Relaxed point defects in Ba2SnHfO6 (Fm-3m)

Each is one defect in a periodic cell, named by the atoms that it adds and removes. Nearby atoms may have rearranged, and its site needn't be the most stable one. Unless it was free, the lattice is the bulk crystal's, which may come from another functional.

One O vacancy (Ba12Hf6O35Sn6), relaxed in r2SCAN+rVV10:
59
Lattice="8.2789 4.1395 -4.1395 4.1395 -8.2789 -4.1395 -16.5579 20.6973 4.1395" pbc="T T T"
O 8.276 -4.147 -6.21
O 8.253 -0.009 -6.226
Ba 6.227 2.099 -6.179
Hf 4.109 -4.126 -4.154
O 2.038 0.021 -4.167
O 4.136 6.219 -4.156
Sn 4.1 8.282 -4.157
O 4.056 -6.148 -4.145
O 4.088 -2.042 -4.133
Sn 4.109 0.011 -4.129
O 6.168 -0.034 -4.098
O 4.136 2.071 -4.132
O 2.073 4.142 -4.142
Hf 4.194 4.145 -4.145
O 6.254 4.143 -4.143
O -0.022 6.199 -4.131
Hf -0.02 8.288 -4.125
O 2.047 8.268 -4.124
O -0.026 10.366 -4.13
O -2.092 12.403 -4.129
Sn -0.039 12.436 -4.143
Ba 2.028 -2.109 -2.118
O -0.083 0.005 -2.131
Ba 2.056 2.124 -2.124
O -4.274 4.146 -2.103
O -0.032 4.158 -2.094
Ba -2.08 6.245 -2.056
Ba 2.058 6.219 -2.073
O -4.191 8.272 -2.097
Ba -6.219 10.335 -2.105
Ba -2.081 10.352 -2.08
O -4.162 12.41 -2.059
O -0.003 12.435 -2.08
Ba -6.156 14.549 -2.13
Ba -6.191 18.598 -2.099
Ba -2.032 2.02 -2.02
O -0.024 8.284 -2.045
Ba -2.088 14.444 -2.026
O -4.212 16.563 -2.016
O -2.125 4.187 -0.049
O -4.192 6.211 -0.029
O -6.264 8.328 -0.047
Hf -4.17 8.293 -0.014
O -8.413 10.382 -0.006
O -4.172 10.373 -0.018
Sn -12.163 12.422 -0.004
Hf -8.195 12.424 -0.005
O -6.236 12.426 -0.008
Sn -4.132 12.426 -0.007
O -8.416 14.465 -0.006
Sn -8.309 16.548 -0.011
O -6.25 16.516 0.034
O -10.381 16.586 -0.021
O -8.303 18.603 -0.005
Hf -8.299 20.683 -0.009
O -8.351 22.714 -0.005
Ba -10.391 14.537 2.109
O -12.471 16.587 2.068
O -12.555 20.703 2.093
